Relaxed structures from a DFT study of an O vacancy near the interface of amorphous HfO2 on amorphous In3GaZn2O8

They can include metastable forms and reference structures, such as a clean host or a free molecule. Learned potentials proposed many of the starting structures, and made any amorphous part.

A reaction's end (Ga10H2Hf40In30O159Zn20, charge +2), relaxed in r2SCAN:
261
Lattice="11 0 0 0 11 0 0 0 26.6804" pbc="T T T"
O 7.887 0.958 -0.001
O 4.306 5.754 0.346
In 1.71 9.253 0.255
O 5.023 0.03 0.543
Ga 0.819 4.098 0.71
O 3.455 8.268 0.754
In 9.605 1.839 0.926
O 10.497 5.405 0.919
Zn 4.976 1.887 1.088
O 0.396 7.779 1.12
O 6.953 5.33 1.427
Zn 6.89 7.421 1.432
O 7.377 9.641 1.488
O 8.844 7.346 1.629
In 9.592 9.397 1.795
O 0.531 2.647 1.879
O 0.678 10.196 1.911
In 1.811 0.957 1.976
O 1.909 5.018 2.035
In 4.847 9.508 1.964
Zn 7.177 0.462 2.147
In 3.637 6.518 2.126
In 8.833 5.27 2.304
Zn 5.861 4.115 2.388
Ga 0.708 6.453 2.386
O 9.197 0.411 2.472
O 3.497 2.155 2.459
O 6.336 2.268 2.545
O 9.057 3.203 2.738
O 5.367 7.611 2.792
O 3.106 10.415 2.942
Zn 2.977 3.814 3.298
O 2.079 7.314 3.324
O 4.562 5 3.48
O 5.771 10.732 3.561
O 10.523 5.835 3.667
In 1.541 9.241 3.717
Zn 4.209 0.861 3.794
In 10.909 3.492 3.868
O 10.27 9.083 3.906
Zn 7.689 2.394 3.962
O 0.645 1.328 4.097
O 7.915 5.597 4.25
In 9.961 0.141 4.487
In 5.791 6.542 4.647
In 9.27 7.348 4.665
O 1.84 3.732 4.917
O 7.311 8.052 4.873
O 8.035 0.693 4.98
In 6.727 9.92 5.236
O 3.413 1.2 5.542
O 7.08 3.077 5.719
O 9.854 3.625 5.652
O 3.85 6.845 5.682
O 1.89 9.249 5.784
Ga 8.121 4.631 5.857
In 1.453 1.714 5.964
In 2.632 5.227 6.229
O 4.766 9.618 6.332
O 6.334 5.506 6.374
O 10.797 0.178 6.465
O 9.904 7.981 6.547
Ga 3.353 8.381 6.534
Ga 4.477 0.345 6.71
Zn 5.536 3.636 6.878
Zn 0.319 9.24 6.921
In 7.656 1.425 7.005
O 7.378 10.363 7.177
O 5.531 1.582 7.418
O 8.851 5.335 7.431
O 3.825 4.178 7.508
O 1.034 5.52 7.464
H 2.483 10.805 7.517
In 10.58 4.008 7.692
O 0.994 2.268 7.926
Ga 9.164 7.081 7.931
H 2.733 0.326 8.012
O 9.137 2.331 8.095
Zn 6.383 6.078 8.181
O 2.86 8.084 8.285
In 10.4 0.593 8.54
O 7.553 7.564 8.744
O 6.353 4.069 8.796
O 0.57 9.784 8.82
Zn 1.489 6.698 8.976
In 7.018 9.683 9.072
O 10.44 7.032 9.276
Zn 5.391 1.292 9.457
Zn 2.022 2.141 9.531
O 4.867 10.373 9.542
O 7.278 1.146 9.629
In 4.334 4.464 9.562
In 8.039 3.368 9.749
In 2.609 9.607 9.734
O 9.092 10.036 9.665
O 10.08 4.242 9.806
O 5.292 6.415 9.842
O 3.961 2.446 9.887
O 2.65 5.631 10.246
Ga 10.511 8.812 10.239
O 10.464 1.235 10.499
O 2.298 0.457 10.61
O 1.345 8.03 10.711
Ga 9.822 5.92 10.779
In 7.039 7.072 11.011
O 6.632 9.108 11.104
In 8.554 0.554 11.208
O 8.033 5.26 11.157
In 3.805 7.118 11.205
O 1.638 2.947 11.274
O 9.179 7.682 11.32
O 3.573 9.111 11.648
Ga 5.156 10.125 11.574
O 8.46 2.676 11.737
In 10.57 3.044 11.664
Zn 0.803 0.408 11.858
In 3.601 1.93 11.963
O 4.066 4.085 12.088
In 2.032 4.791 12.149
O 10.833 9.703 12.052
O 5.446 0.894 12.175
O 10.878 5.244 12.178
O 5.457 6.749 12.564
In 1.338 8.338 12.816
Zn 8.042 4.213 12.898
O 8.073 10.699 13.002
In 9.152 8.815 13.109
O 10.793 1.499 13.153
O 2.631 6.602 13.156
Ga 5.006 5.091 13.284
O 2.563 0.938 13.496
O 5.228 9.865 13.655
O 6.398 4.05 13.79
O 10.709 7.497 13.869
O 1.21 3.913 13.963
O 7.745 7.691 14.049
Zn 5.897 8.059 14.013
Hf 6.377 0.43 14.233
Zn 3.391 10.356 14.342
O 9.209 4.549 14.398
Hf 10.961 5.579 14.398
Zn 9.779 0.699 14.692
Hf 1.173 2.003 14.708
O 2.254 8.753 14.677
O 4.321 5.296 15.004
O 5.175 1.915 15.068
O 8.083 0.397 15.394
Hf 3.151 6.995 15.382
O 0.491 10.927 15.362
Zn 8.279 6.721 15.574
O 10.436 2.403 15.672
O 4.908 7.989 15.673
Hf 5.819 3.881 15.777
O 1.482 5.919 15.825
O 2.46 2.373 16.218
O 5.859 10.767 16.175
O 9.984 5.941 16.25
O 3.11 10.718 16.277
O 7.477 2.775 16.356
Hf 9.243 3.846 16.437
O 6.952 5.438 16.371
Hf 1.36 9.729 16.681
Hf 4.339 1.197 16.854
O 7.64 7.943 17.044
Hf 5.816 8.942 17.22
Hf 7.789 0.903 17.327
O 4.662 3.391 17.34
O 2.514 7.83 17.285
O 10.803 8.282 17.368
O 0.13 4.11 17.586
Hf 0.641 6.408 17.664
O 9.486 10.679 17.657
Hf 2.011 3.311 17.911
O 9.232 2.079 18.24
O 8.614 4.64 18.214
O 5.945 1.27 18.32
Hf 7.067 6.018 18.347
Hf 9.045 8.803 18.335
O 5.303 7.388 18.427
O 4.488 9.912 18.525
O 7.228 10.026 18.526
O 1.29 10.668 18.469
O 3.356 1.875 18.672
O 2.18 5.179 18.712
O 0.886 2.133 19.12
Hf 10.479 0.563 19.232
O 5.972 4.812 19.344
Hf 5.231 2.995 19.446
Hf 10.04 3.678 19.436
Hf 3.598 8.15 19.374
O 10.669 5.872 19.5
O 8.334 7.186 19.489
O 1.481 7.717 19.733
O 10.007 9.481 19.997
Hf 5.902 10.709 20.047
Hf 2.499 0.666 20.09
O 6.817 2.43 20.511
Hf 1.519 5.778 20.64
O 4.51 1.037 20.733
O 9.817 1.941 20.703
O 8.71 4.501 20.742
O 3.616 6.58 20.657
O 2.713 9.701 20.736
O 5.082 9.045 20.916
O 0.632 0.18 21.004
O 0.484 3.99 21.031
O 4.277 3.688 21.14
Hf 9.28 6.352 21.143
Hf 0.696 9.071 21.192
O 7.335 10.672 21.395
O 2.292 1.921 21.715
O 0.09 6.981 21.881
Hf 7.474 3.481 21.994
Hf 0.312 2.143 22.073
O 8.012 7.617 22.096
Hf 4.385 5.49 22.212
O 6.397 5.202 22.39
O 2.248 5.634 22.537
Hf 3.897 9.133 22.592
Hf 4.137 2.147 22.653
Hf 8.197 9.528 22.668
O 1.952 8.561 22.826
O 10.21 9.407 22.801
O 4.183 0.028 23.127
O 8.838 5.378 23.095
O 6.176 2.356 23.268
O 8.877 2.609 23.282
O 4.793 7.37 23.287
O 4.024 4.051 23.626
O 0.596 0.671 23.728
O 0.426 3.251 23.804
Hf 7.235 6.589 23.802
Hf 1.336 6.864 23.819
O 7.26 8.649 24.273
O 8.595 10.916 24.278
Hf 9.712 4.197 24.528
O 3.203 1.838 24.568
Hf 7.504 1.704 24.684
Hf 10.498 10.254 24.69
O 6.112 0.186 24.947
O 10.911 5.91 24.905
O 3.707 9.198 24.88
O 5.73 5.789 25.01
O 2.784 6.3 25.057
O 0.56 8.502 25.243
Hf 4.104 0.118 25.267
Hf 1.163 1.901 25.261
O 8.041 3.498 25.511
O 8.374 6.276 25.517
Hf 3.854 4.327 25.593
Hf 4.46 7.382 25.598
Hf 7.269 9.874 26.066
O 10.822 0.58 26.205
O 10.589 3.137 26.181
O 9.275 9.15 26.239
O 2.164 3.518 26.284
Zn 6.769 4.705 26.293
Hf 10.019 7.118 26.341
O 5.277 3.177 26.404
O 2.358 0.319 26.521
O 6.015 8.295 26.564

A reaction's end (Ga10H2Hf40In30O159Zn20, charge +2), relaxed in HSE06:
261
Lattice="11 0 0 0 11 0 0 0 26.6804" pbc="T T T"
O 5.174 3.343 0.061
In 1.686 9.253 0.27
O 4.261 5.842 0.352
O 5.001 10.987 0.543
Ga 0.777 4.088 0.729
O 3.443 8.307 0.754
In 9.582 1.833 0.94
O 10.452 5.395 0.932
O 0.405 7.749 1.102
Zn 4.908 1.789 1.165
O 6.969 5.381 1.418
Zn 6.87 7.454 1.445
O 7.377 9.662 1.474
O 8.84 7.369 1.623
In 9.558 9.412 1.797
O 0.497 2.619 1.874
O 0.637 10.18 1.908
In 1.769 0.941 2.001
In 4.782 9.513 2.004
Zn 5.715 4.082 2.058
O 1.864 4.997 2.052
In 3.605 6.532 2.148
Zn 7.15 0.428 2.253
In 8.798 5.279 2.346
Ga 0.667 6.432 2.389
O 9.177 0.416 2.475
O 3.442 2.106 2.523
O 6.34 2.249 2.516
O 9.047 3.222 2.769
O 5.334 7.622 2.802
O 3.039 10.396 2.965
Zn 2.972 3.808 3.323
O 2.043 7.309 3.297
O 4.569 4.982 3.379
O 5.715 10.689 3.578
O 10.463 5.875 3.675
In 1.475 9.211 3.703
Zn 4.15 0.804 3.891
In 10.885 3.482 3.891
O 10.207 9.098 3.908
Zn 7.605 2.432 3.966
O 0.558 1.344 4.118
O 7.868 5.621 4.291
In 9.889 0.141 4.502
In 5.763 6.472 4.624
In 9.198 7.383 4.689
O 1.821 3.745 4.939
O 7.226 8.04 4.949
O 7.962 0.659 4.963
In 6.587 9.904 5.322
O 3.397 1.238 5.589
O 9.797 3.661 5.644
O 3.809 6.768 5.683
O 1.855 9.169 5.734
O 7.049 3.051 5.756
Ga 8.047 4.615 5.866
In 1.436 1.619 5.96
In 2.634 5.167 6.298
O 4.692 9.655 6.338
O 6.196 5.412 6.393
O 10.779 0.162 6.469
O 9.933 7.954 6.545
Ga 3.347 8.362 6.478
Zn 0.34 9.247 6.919
Ga 4.158 0.307 6.983
In 7.615 1.375 6.979
Zn 5.464 3.53 6.997
O 7.414 10.322 7.204
O 5.505 1.496 7.405
O 8.787 5.355 7.421
In 10.507 3.991 7.635
O 1.063 5.406 7.562
O 3.689 4.072 7.74
O 0.971 2.309 7.87
Ga 9.193 7.08 7.934
H 2.931 0.166 8.007
O 9.12 2.269 8.075
Zn 6.444 6.083 8.151
O 2.884 8.026 8.237
In 10.454 0.606 8.542
O 6.402 4.057 8.827
O 7.59 7.561 8.752
O 0.631 9.801 8.821
Zn 2.361 3.005 8.992
Zn 1.535 6.682 8.995
In 7.09 9.671 9.101
O 10.465 7.016 9.275
Zn 5.441 1.246 9.415
In 2.71 9.615 9.582
O 4.956 10.338 9.599
O 7.323 1.132 9.694
In 8.077 3.304 9.747
O 9.155 10.021 9.683
O 10.066 4.223 9.755
In 4.564 4.487 9.79
O 4.059 2.445 9.909
O 5.372 6.447 9.866
H 1.868 1.016 10.172
Ga 10.576 8.803 10.227
O 2.764 5.642 10.256
O 10.56 1.152 10.524
O 2.309 0.369 10.729
O 1.386 8.04 10.681
Ga 9.836 5.89 10.765
O 1.731 3.016 10.993
In 7.098 7.073 11.023
O 6.704 9.098 11.139
In 8.627 0.535 11.226
O 8.056 5.248 11.166
In 3.857 7.157 11.212
O 9.225 7.657 11.32
In 10.682 3.009 11.536
O 3.602 9.138 11.573
Ga 5.213 10.117 11.575
O 8.567 2.662 11.711
In 3.623 1.946 11.917
Zn 0.803 0.334 12.051
O 4.139 4.093 12.071
In 2.077 4.778 12.097
O 10.927 5.193 12.128
O 10.866 9.652 12.089
O 5.439 0.89 12.208
O 5.493 6.752 12.568
In 1.353 8.263 12.785
Zn 8.09 4.157 12.893
O 8.138 10.697 13.02
O 2.678 6.579 13.121
In 9.175 8.783 13.097
O 10.823 1.574 13.158
Ga 5.047 5.107 13.303
O 2.562 0.951 13.434
O 5.252 9.86 13.652
O 6.431 4.051 13.793
O 10.735 7.43 13.832
O 1.299 3.893 13.893
Zn 5.927 8.06 14.025
O 7.78 7.721 14.084
Hf 6.396 0.43 14.236
Zn 3.403 10.354 14.32
O 9.241 4.532 14.398
Hf 10.997 5.525 14.368
O 2.273 8.745 14.62
Zn 9.802 0.744 14.71
Hf 1.215 2.011 14.717
O 4.352 5.3 15.006
O 5.209 1.912 15.08
O 0.52 10.945 15.343
O 8.096 0.45 15.396
Hf 3.156 7.002 15.367
Zn 8.315 6.726 15.591
O 10.5 2.445 15.673
O 4.914 7.986 15.677
Hf 5.85 3.885 15.784
O 1.508 5.884 15.797
O 2.493 2.387 16.224
O 10.025 5.932 16.228
O 3.126 10.73 16.25
O 5.882 10.767 16.179
O 7.502 2.792 16.377
O 6.979 5.442 16.378
Hf 9.27 3.856 16.451
Hf 1.383 9.735 16.684
Hf 4.362 1.205 16.862
O 7.653 7.94 17.064
O 2.474 7.836 17.223
Hf 5.826 8.941 17.223
Hf 7.803 0.917 17.335
O 4.697 3.374 17.338
O 10.804 8.287 17.367
O 0.153 4.122 17.598
Hf 0.657 6.409 17.633
O 9.487 10.693 17.668
Hf 2.03 3.323 17.916
O 9.266 2.096 18.226
O 8.65 4.668 18.214
O 5.962 1.271 18.336
Hf 9.057 8.814 18.348
Hf 7.091 6.026 18.353
O 5.318 7.4 18.439
O 4.502 9.913 18.524
O 7.234 10.028 18.525
O 1.305 10.682 18.458
O 3.378 1.892 18.68
O 2.197 5.191 18.703
O 0.917 2.142 19.124
Hf 10.504 0.579 19.23
O 5.987 4.811 19.321
Hf 10.065 3.694 19.443
Hf 3.655 8.163 19.443
Hf 5.251 3.001 19.465
O 10.702 5.897 19.497
O 8.355 7.197 19.498
O 1.539 7.741 19.754
O 10.035 9.499 19.995
Hf 5.904 10.713 20.04
Hf 2.513 0.693 20.104
O 6.835 2.453 20.52
Hf 1.54 5.798 20.635
O 4.524 1.044 20.741
O 9.847 1.954 20.692
O 8.723 4.513 20.736
O 3.639 6.564 20.681
O 2.726 9.733 20.761
O 5.07 9.038 20.913
O 0.649 0.199 20.999
O 0.497 4.005 21.027
Hf 9.302 6.357 21.145
O 4.314 3.695 21.178
Hf 0.718 9.087 21.197
O 7.328 10.653 21.385
O 2.309 1.937 21.731
O 0.11 6.991 21.877
Hf 7.48 3.513 22.005
Hf 0.325 2.159 22.079
O 8.034 7.618 22.097
Hf 4.376 5.49 22.268
O 6.394 5.225 22.397
O 2.244 5.633 22.542
Hf 3.899 9.147 22.617
Hf 4.153 2.157 22.683
Hf 8.22 9.53 22.655
O 1.967 8.555 22.826
O 10.234 9.414 22.797
O 4.184 0.042 23.143
O 8.828 5.378 23.085
O 6.193 2.366 23.268
O 8.895 2.624 23.264
O 4.817 7.389 23.288
O 0.604 0.689 23.733
O 4.042 4.043 23.68
O 0.421 3.261 23.812
Hf 7.221 6.613 23.789
Hf 1.331 6.867 23.823
O 8.613 10.912 24.246
O 7.277 8.668 24.254
Hf 9.707 4.207 24.529
O 3.224 1.843 24.614
Hf 7.542 1.689 24.656
Hf 10.511 10.261 24.691
O 10.9 5.925 24.911
O 3.701 9.201 24.86
O 6.109 0.216 24.962
O 5.712 5.804 25.019
O 2.796 6.3 25.037
O 0.569 8.515 25.246
Hf 4.096 0.11 25.285
Hf 1.158 1.914 25.274
O 8.001 3.504 25.463
O 8.367 6.267 25.499
Hf 3.831 4.378 25.647
Hf 4.459 7.414 25.618
Hf 7.276 9.894 26.066
O 10.825 0.587 26.197
O 10.552 3.133 26.183
O 9.28 9.155 26.231
O 2.122 3.559 26.273
Zn 6.866 4.819 26.264
Hf 10.006 7.124 26.362
O 2.346 0.311 26.537
O 6.034 8.303 26.535
O 7.925 0.96 26.623

A reaction's end (Ga10H2Hf40In30O159Zn20, charge +2), relaxed in HSE06:
261
Lattice="11 0 0 0 11 0 0 0 26.6804" pbc="T T T"
O 5.168 3.335 0.061
O 4.284 5.845 0.349
In 1.702 9.254 0.261
O 5.013 10.996 0.54
Ga 0.803 4.074 0.73
O 3.458 8.311 0.748
In 9.611 1.829 0.932
O 10.483 5.387 0.919
O 0.44 7.734 1.084
Zn 4.903 1.79 1.196
O 6.998 5.401 1.41
Zn 6.901 7.475 1.456
O 7.407 9.652 1.464
O 8.879 7.367 1.621
In 9.583 9.41 1.791
O 0.534 2.605 1.876
O 0.658 10.166 1.904
In 1.79 0.926 2.02
Zn 5.733 4.101 2.023
O 1.903 4.983 2.04
In 4.78 9.525 1.996
In 3.632 6.537 2.145
Zn 7.173 0.455 2.168
In 8.832 5.271 2.327
O 6.399 2.284 2.439
Ga 0.703 6.417 2.369
O 9.211 0.412 2.454
O 3.468 2.075 2.582
O 9.099 3.22 2.751
O 5.348 7.637 2.786
O 3.041 10.378 2.99
Zn 3.01 3.806 3.311
O 2.065 7.298 3.29
O 4.602 4.985 3.365
O 5.718 10.747 3.507
O 10.523 5.839 3.661
In 1.483 9.191 3.717
Zn 7.627 2.45 3.904
In 10.914 3.484 3.895
O 10.239 9.093 3.909
Zn 4.113 0.758 3.978
O 0.608 1.328 4.146
O 7.956 5.609 4.278
In 9.915 0.148 4.484
In 5.794 6.49 4.606
In 9.24 7.363 4.649
O 7.28 8.047 4.798
O 7.975 0.674 4.888
O 1.85 3.71 4.929
In 6.627 9.89 5.178
O 3.832 6.776 5.643
O 3.403 1.107 5.726
O 7.122 3.095 5.673
O 9.882 3.625 5.692
O 1.804 9.107 5.759
Ga 8.137 4.626 5.868
In 1.467 1.692 5.986
O 4.707 9.575 6.129
In 2.618 5.199 6.248
O 6.334 5.488 6.353
O 10.682 0.139 6.474
Ga 3.348 8.336 6.482
O 9.877 7.883 6.551
In 7.66 1.39 6.882
Zn 5.536 3.571 6.862
Zn 0.239 9.207 6.901
Ga 4.415 0.197 6.985
H 2.086 10.603 7.044
O 7.381 10.316 7.082
O 5.613 1.577 7.291
O 3.841 4.19 7.515
O 8.819 5.249 7.506
O 1.024 5.459 7.481
H 2.135 0.072 7.634
In 10.58 3.958 7.703
O 0.938 2.223 7.939
Ga 9.181 6.995 7.953
Zn 6.325 6.077 8.14
O 9.024 2.258 8.158
O 2.837 8.035 8.239
In 10.376 0.572 8.544
O 7.57 7.521 8.73
O 4.263 10.687 8.74
O 6.321 4.03 8.816
O 0.538 9.756 8.812
Zn 1.502 6.69 8.943
In 7.192 9.675 8.981
Zn 5.34 1.318 9.31
O 10.449 7.017 9.314
Zn 2.03 2.083 9.524
In 4.31 4.458 9.557
In 2.583 9.684 9.603
O 7.091 0.754 9.677
In 8.059 3.498 9.702
O 9.144 10.006 9.695
O 10.084 4.242 9.809
O 5.277 6.386 9.816
O 3.953 2.454 9.905
Ga 10.544 8.805 10.249
O 2.655 5.652 10.251
O 10.403 1.208 10.51
O 2.239 0.459 10.673
O 1.371 8.079 10.733
Ga 9.814 5.93 10.805
O 6.42 9.087 10.842
In 7.006 7.075 10.94
O 8.027 5.278 11.147
In 3.792 7.173 11.139
In 8.487 0.559 11.195
O 1.61 2.969 11.247
O 9.116 7.686 11.32
O 3.676 9.187 11.438
O 8.412 2.678 11.642
In 10.556 3.02 11.628
Ga 5.242 10.07 11.826
Zn 0.733 0.388 11.865
In 3.57 1.906 11.937
O 4.042 4.065 12.097
In 2.032 4.796 12.123
O 10.801 9.675 12.092
O 5.407 0.865 12.238
O 10.866 5.226 12.176
O 5.447 6.765 12.528
In 1.3 8.306 12.821
Zn 8.025 4.186 12.882
O 7.942 10.613 12.929
O 2.644 6.617 13.118
In 9.129 8.795 13.106
O 10.788 1.522 13.17
Ga 4.982 5.1 13.255
O 2.599 0.976 13.532
O 5.231 9.809 13.723
O 6.382 4.076 13.781
O 1.239 3.93 13.95
O 10.686 7.463 13.854
O 7.749 7.717 14.104
Zn 5.89 7.961 14.073
Hf 6.389 0.426 14.276
O 9.205 4.511 14.387
Hf 10.949 5.547 14.383
Zn 3.351 10.382 14.383
O 2.257 8.757 14.635
Hf 1.212 2.035 14.695
Zn 9.847 0.725 14.783
O 4.33 5.316 14.987
O 5.199 1.912 15.091
O 8.111 0.423 15.365
Hf 3.128 6.998 15.364
O 0.542 10.938 15.387
Zn 8.292 6.728 15.609
O 10.488 2.43 15.694
O 4.887 7.974 15.712
Hf 5.824 3.897 15.771
O 1.474 5.909 15.802
O 2.479 2.378 16.231
O 9.989 5.922 16.235
O 5.895 10.774 16.2
O 3.139 10.709 16.315
O 7.483 2.776 16.353
Hf 9.249 3.84 16.448
O 6.953 5.441 16.386
Hf 1.379 9.726 16.723
Hf 4.35 1.22 16.875
O 7.636 7.939 17.077
O 2.463 7.829 17.239
Hf 5.811 8.937 17.244
Hf 7.789 0.906 17.328
O 4.686 3.384 17.339
O 10.79 8.28 17.385
O 0.137 4.123 17.6
Hf 0.645 6.406 17.648
O 9.477 10.688 17.666
Hf 2.009 3.317 17.917
O 9.238 2.087 18.232
O 8.63 4.652 18.212
O 5.955 1.276 18.338
Hf 7.081 6.018 18.364
Hf 9.044 8.81 18.36
O 5.315 7.396 18.458
O 4.503 9.906 18.548
O 7.227 10.031 18.534
O 1.292 10.673 18.49
O 3.366 1.899 18.69
O 2.184 5.186 18.705
O 0.896 2.138 19.123
Hf 10.486 0.574 19.241
O 5.976 4.812 19.339
Hf 10.051 3.687 19.442
Hf 5.241 3.003 19.472
O 10.692 5.89 19.504
O 8.351 7.189 19.502
Hf 3.648 8.158 19.457
O 1.532 7.734 19.761
O 10.021 9.499 20.004
Hf 2.503 0.691 20.113
Hf 5.899 10.715 20.053
O 6.823 2.447 20.529
Hf 1.535 5.789 20.642
O 4.515 1.044 20.744
O 9.833 1.951 20.696
O 8.712 4.508 20.733
O 3.634 6.557 20.686
O 2.723 9.732 20.768
O 5.07 9.037 20.927
O 0.639 0.199 21.008
O 0.486 4 21.029
Hf 9.303 6.347 21.149
O 4.306 3.693 21.182
Hf 0.716 9.084 21.201
O 7.331 10.654 21.39
O 2.303 1.936 21.736
O 0.112 6.983 21.881
Hf 7.48 3.505 22.009
Hf 0.317 2.155 22.084
O 8.039 7.612 22.095
Hf 4.38 5.487 22.272
O 6.398 5.22 22.398
O 2.247 5.621 22.545
Hf 3.9 9.147 22.625
Hf 4.153 2.154 22.685
Hf 8.226 9.525 22.653
O 1.967 8.552 22.826
O 10.239 9.406 22.796
O 4.196 0.042 23.143
O 8.834 5.367 23.083
O 6.197 2.362 23.276
O 8.902 2.617 23.266
O 4.816 7.387 23.292
O 0.61 0.684 23.731
O 4.05 4.039 23.682
O 0.427 3.255 23.814
Hf 7.234 6.606 23.788
Hf 1.343 6.862 23.825
O 8.621 10.906 24.245
O 7.288 8.659 24.25
Hf 9.717 4.203 24.533
O 3.228 1.834 24.608
Hf 7.549 1.684 24.66
Hf 10.52 10.253 24.688
O 10.912 5.918 24.903
O 3.707 9.205 24.863
O 6.124 0.206 24.959
O 5.726 5.802 25.014
O 2.808 6.301 25.04
O 0.582 8.509 25.239
Hf 4.111 0.113 25.288
Hf 1.172 1.905 25.273
O 8.011 3.498 25.47
O 8.386 6.258 25.495
Hf 3.843 4.381 25.647
Hf 4.473 7.416 25.616
Hf 7.295 9.882 26.056
O 10.841 0.574 26.194
O 10.568 3.124 26.184
O 9.297 9.145 26.22
O 2.136 3.553 26.262
Zn 6.889 4.832 26.26
Hf 10.029 7.122 26.356
O 2.363 0.314 26.544
O 6.051 8.301 26.529
O 7.941 0.95 26.626
